Relaxed structures from a DFT study of atomic H adsorbed on Rh(111) precovered with 6.0 N per nm²

They can include metastable forms and reference structures, such as a clean host or a free molecule. Learned potentials proposed many of the starting structures, and made any amorphous part.

A slab (HN6Rh64), relaxed in rev-vdW-DF2 with the first 32 atoms held:
71
Lattice="10.7803 0 0 -5.3901 9.336 0 0 0 20" pbc="T T F"
Rh 0 1.556 6
Rh 2.695 1.556 6
Rh 5.39 1.556 6
Rh 8.085 1.556 6
Rh -1.347 3.89 6
Rh 1.347 3.89 6
Rh 4.043 3.89 6
Rh 6.738 3.89 6
Rh -2.695 6.224 6
Rh 0 6.224 6
Rh 2.695 6.224 6
Rh 5.39 6.224 6
Rh -4.043 8.558 6
Rh -1.348 8.558 6
Rh 1.348 8.558 6
Rh 4.043 8.558 6
Rh 1.347 0.778 8.2
Rh 4.043 0.778 8.2
Rh 6.738 0.778 8.2
Rh 9.433 0.778 8.2
Rh 0 3.112 8.2
Rh 2.695 3.112 8.2
Rh 5.39 3.112 8.2
Rh 8.085 3.112 8.2
Rh -1.347 5.446 8.2
Rh 1.347 5.446 8.2
Rh 4.043 5.446 8.2
Rh 6.738 5.446 8.2
Rh -2.695 7.78 8.2
Rh 0 7.78 8.2
Rh 2.695 7.78 8.2
Rh 5.39 7.78 8.2
Rh 5.392 -0.001 10.334
Rh 4.041 2.332 10.331
Rh -0.013 4.664 10.332
Rh -4.044 7.013 10.329
Rh 5.39 9.331 10.336
Rh 2.701 0.003 10.417
Rh 8.087 0.005 10.369
Rh 1.346 2.338 10.374
Rh 6.721 2.322 10.359
Rh 9.431 2.329 10.381
Rh 2.689 4.673 10.375
Rh 5.398 4.665 10.37
Rh 8.081 4.673 10.376
Rh -1.345 7 10.371
Rh 1.352 6.999 10.383
Rh 4.057 7.014 10.367
Rh 0.03 1.58 12.603
Rh 2.663 1.603 12.599
Rh 8.061 1.6 12.633
Rh 1.359 3.908 12.596
Rh 6.758 3.864 12.634
Rh 4.043 3.97 12.605
Rh 0.006 6.235 12.6
Rh 2.755 6.244 12.564
Rh 5.387 6.175 12.614
Rh -2.678 6.255 12.598
Rh -1.324 8.52 12.612
Rh 1.378 8.55 12.634
Rh 5.352 1.549 12.712
Rh -4.034 8.572 12.721
Rh 4.018 8.592 12.654
Rh -1.361 3.887 12.82
H 2.732 7.718 13.64
N 10.705 0.116 13.737
N 3.924 2.452 13.703
N 0.106 4.743 13.731
N 6.747 6.87 13.717
N -0.004 9.231 13.736
N 7.991 3.064 13.831

A slab (HN6Rh64), relaxed in rev-vdW-DF2 with the first 32 atoms held:
71
Lattice="10.7803 0 0 -5.3901 9.336 0 0 0 20" pbc="T T F"
Rh 0 1.556 6
Rh 2.695 1.556 6
Rh 5.39 1.556 6
Rh 8.085 1.556 6
Rh -1.347 3.89 6
Rh 1.347 3.89 6
Rh 4.043 3.89 6
Rh 6.738 3.89 6
Rh -2.695 6.224 6
Rh 0 6.224 6
Rh 2.695 6.224 6
Rh 5.39 6.224 6
Rh -4.043 8.558 6
Rh -1.348 8.558 6
Rh 1.348 8.558 6
Rh 4.043 8.558 6
Rh 1.347 0.778 8.2
Rh 4.043 0.778 8.2
Rh 6.738 0.778 8.2
Rh 9.433 0.778 8.2
Rh 0 3.112 8.2
Rh 2.695 3.112 8.2
Rh 5.39 3.112 8.2
Rh 8.085 3.112 8.2
Rh -1.347 5.446 8.2
Rh 1.347 5.446 8.2
Rh 4.043 5.446 8.2
Rh 6.738 5.446 8.2
Rh -2.695 7.78 8.2
Rh 0 7.78 8.2
Rh 2.695 7.78 8.2
Rh 5.39 7.78 8.2
Rh 1.345 2.344 10.332
Rh 4.028 2.333 10.346
Rh 8.074 4.666 10.337
Rh 2.704 9.331 10.331
Rh 0.009 0 10.39
Rh 5.397 0.004 10.353
Rh -1.347 2.335 10.366
Rh 6.738 2.328 10.388
Rh -0.007 4.67 10.381
Rh 2.688 4.663 10.367
Rh 5.392 4.66 10.366
Rh -1.346 6.995 10.367
Rh 1.36 7.011 10.352
Rh 4.047 7.005 10.357
Rh 6.739 6.985 10.358
Rh -2.701 9.334 10.37
Rh 2.69 1.507 12.594
Rh 8.116 1.549 12.598
Rh -0.014 1.593 12.59
Rh 5.326 1.557 12.633
Rh -1.385 3.869 12.594
Rh 4.118 3.911 12.63
Rh -2.634 6.238 12.622
Rh 2.682 6.151 12.631
Rh 0.045 6.262 12.641
Rh 5.319 6.273 12.633
Rh -1.327 8.573 12.562
Rh 1.291 8.581 12.594
Rh -4.055 8.513 12.68
Rh 1.351 3.905 12.788
Rh 6.723 3.885 12.803
Rh 4.042 8.55 12.769
H -2.594 7.825 13.617
N 7.951 0.055 13.711
N 1.354 2.206 13.713
N -2.599 4.719 13.74
N 5.298 3.039 13.818
N 1.342 5.547 13.824
N 5.417 7.722 13.839

A slab (HN6Rh64), relaxed in rev-vdW-DF2 with the first 32 atoms held:
71
Lattice="10.7803 0 0 -5.3901 9.336 0 0 0 20" pbc="T T F"
Rh 0 1.556 6
Rh 2.695 1.556 6
Rh 5.39 1.556 6
Rh 8.085 1.556 6
Rh -1.347 3.89 6
Rh 1.347 3.89 6
Rh 4.043 3.89 6
Rh 6.738 3.89 6
Rh -2.695 6.224 6
Rh 0 6.224 6
Rh 2.695 6.224 6
Rh 5.39 6.224 6
Rh -4.043 8.558 6
Rh -1.348 8.558 6
Rh 1.348 8.558 6
Rh 4.043 8.558 6
Rh 1.347 0.778 8.2
Rh 4.043 0.778 8.2
Rh 6.738 0.778 8.2
Rh 9.433 0.778 8.2
Rh 0 3.112 8.2
Rh 2.695 3.112 8.2
Rh 5.39 3.112 8.2
Rh 8.085 3.112 8.2
Rh -1.347 5.446 8.2
Rh 1.347 5.446 8.2
Rh 4.043 5.446 8.2
Rh 6.738 5.446 8.2
Rh -2.695 7.78 8.2
Rh 0 7.78 8.2
Rh 2.695 7.78 8.2
Rh 5.39 7.78 8.2
Rh 9.423 2.334 10.333
Rh 5.391 4.674 10.316
Rh -1.345 7.001 10.349
Rh -2.696 9.334 10.339
Rh -0.001 0.015 10.362
Rh 8.089 0.005 10.383
Rh 1.341 2.33 10.372
Rh 4.051 2.329 10.369
Rh 6.732 2.339 10.375
Rh -2.691 4.665 10.368
Rh 0.009 4.66 10.381
Rh 2.707 4.673 10.355
Rh -4.027 7.005 10.389
Rh 1.341 7.001 10.368
Rh 4.043 7.002 10.363
Rh -0.015 9.319 10.371
Rh 5.401 1.534 12.63
Rh 0.011 1.572 12.592
Rh 2.694 1.653 12.603
Rh -1.367 3.892 12.596
Rh 1.411 3.915 12.643
Rh 4.064 3.858 12.598
Rh 6.745 3.938 12.597
Rh -2.682 6.195 12.602
Rh 5.389 6.273 12.619
Rh 4.089 8.503 12.553
Rh -4.121 8.583 12.614
Rh 2.675 6.253 12.671
Rh -1.39 8.559 12.706
Rh 1.358 8.631 12.672
Rh 8.069 1.568 12.812
Rh 0.031 6.209 12.775
H 2.792 7.822 13.612
N 2.547 0.123 13.677
N -1.24 2.404 13.727
N 5.394 4.689 13.672
N 6.631 0.795 13.846
N 1.438 5.378 13.83
N -1.433 6.935 13.765

A slab (HN6Rh64), relaxed in rev-vdW-DF2 with the first 32 atoms held:
71
Lattice="10.7803 0 0 -5.3901 9.336 0 0 0 20" pbc="T T F"
Rh 0 1.556 6
Rh 2.695 1.556 6
Rh 5.39 1.556 6
Rh 8.085 1.556 6
Rh -1.347 3.89 6
Rh 1.347 3.89 6
Rh 4.043 3.89 6
Rh 6.738 3.89 6
Rh -2.695 6.224 6
Rh 0 6.224 6
Rh 2.695 6.224 6
Rh 5.39 6.224 6
Rh -4.043 8.558 6
Rh -1.348 8.558 6
Rh 1.348 8.558 6
Rh 4.043 8.558 6
Rh 1.347 0.778 8.2
Rh 4.043 0.778 8.2
Rh 6.738 0.778 8.2
Rh 9.433 0.778 8.2
Rh 0 3.112 8.2
Rh 2.695 3.112 8.2
Rh 5.39 3.112 8.2
Rh 8.085 3.112 8.2
Rh -1.347 5.446 8.2
Rh 1.347 5.446 8.2
Rh 4.043 5.446 8.2
Rh 6.738 5.446 8.2
Rh -2.695 7.78 8.2
Rh 0 7.78 8.2
Rh 2.695 7.78 8.2
Rh 5.39 7.78 8.2
Rh 2.693 -0.001 10.346
Rh 6.738 2.341 10.322
Rh 9.425 2.332 10.346
Rh 2.692 4.666 10.338
Rh -1.355 7.016 10.326
Rh 1.348 2.326 10.379
Rh 4.054 2.343 10.376
Rh -2.687 4.664 10.373
Rh 0.002 4.673 10.374
Rh 5.392 4.668 10.374
Rh -4.029 7.008 10.372
Rh 1.344 7.001 10.357
Rh 4.051 6.989 10.363
Rh -0.001 9.335 10.408
Rh 2.691 9.333 10.371
Rh 5.393 9.328 10.371
Rh 1.386 8.544 12.543
Rh 8.099 1.526 12.597
Rh -0.041 1.613 12.635
Rh 2.737 1.603 12.588
Rh 5.39 1.572 12.589
Rh -1.313 3.882 12.637
Rh 4.073 3.927 12.6
Rh 6.756 3.954 12.62
Rh -2.668 6.168 12.612
Rh 0.031 6.249 12.575
Rh 2.68 6.237 12.627
Rh 5.451 6.248 12.641
Rh -1.339 8.568 12.722
Rh 4.064 8.584 12.691
Rh 1.349 3.881 12.82
Rh -4.067 8.612 12.797
N 6.759 2.342 13.644
H 2.595 7.822 13.632
N 2.813 4.72 13.748
N -1.309 6.864 13.71
N 2.711 0.177 13.764
N -0.093 3.074 13.836
N 5.352 7.725 13.82

A slab (N6Rh64), relaxed in rev-vdW-DF2 with the first 32 atoms held:
70
Lattice="10.7803 0 0 -5.3901 9.336 0 0 0 20" pbc="T T F"
Rh 0 1.556 6
Rh 2.695 1.556 6
Rh 5.39 1.556 6
Rh 8.085 1.556 6
Rh -1.347 3.89 6
Rh 1.347 3.89 6
Rh 4.043 3.89 6
Rh 6.738 3.89 6
Rh -2.695 6.224 6
Rh 0 6.224 6
Rh 2.695 6.224 6
Rh 5.39 6.224 6
Rh -4.043 8.558 6
Rh -1.348 8.558 6
Rh 1.348 8.558 6
Rh 4.043 8.558 6
Rh 1.347 0.778 8.2
Rh 4.043 0.778 8.2
Rh 6.738 0.778 8.2
Rh 9.433 0.778 8.2
Rh 0 3.112 8.2
Rh 2.695 3.112 8.2
Rh 5.39 3.112 8.2
Rh 8.085 3.112 8.2
Rh -1.347 5.446 8.2
Rh 1.347 5.446 8.2
Rh 4.043 5.446 8.2
Rh 6.738 5.446 8.2
Rh -2.695 7.78 8.2
Rh 0 7.78 8.2
Rh 2.695 7.78 8.2
Rh 5.39 7.78 8.2
Rh 1.344 2.345 10.332
Rh 4.029 2.336 10.345
Rh 8.074 4.66 10.332
Rh 6.74 6.985 10.349
Rh 2.705 9.332 10.332
Rh 0.004 0.003 10.383
Rh 2.69 0.001 10.36
Rh 5.396 0.005 10.356
Rh -1.347 2.334 10.364
Rh 6.739 2.33 10.389
Rh -0.006 4.667 10.382
Rh 2.688 4.664 10.367
Rh 5.391 4.663 10.365
Rh -1.344 6.993 10.358
Rh 1.361 7.011 10.351
Rh 4.047 7.006 10.36
Rh -1.35 8.562 12.546
Rh 2.692 1.499 12.592
Rh 8.12 1.546 12.601
Rh -0.01 1.595 12.591
Rh 5.325 1.555 12.631
Rh -1.389 3.874 12.592
Rh 4.121 3.914 12.63
Rh 2.681 6.152 12.632
Rh -2.639 6.27 12.591
Rh 0.03 6.273 12.637
Rh 5.332 6.28 12.634
Rh -4.022 8.51 12.635
Rh 1.289 8.585 12.593
Rh 1.352 3.908 12.784
Rh 6.723 3.888 12.804
Rh 4.049 8.551 12.78
N 7.956 0.047 13.711
N 1.358 2.212 13.71
N -2.603 4.769 13.713
N 5.303 3.038 13.814
N 1.331 5.555 13.814
N 5.481 7.747 13.815
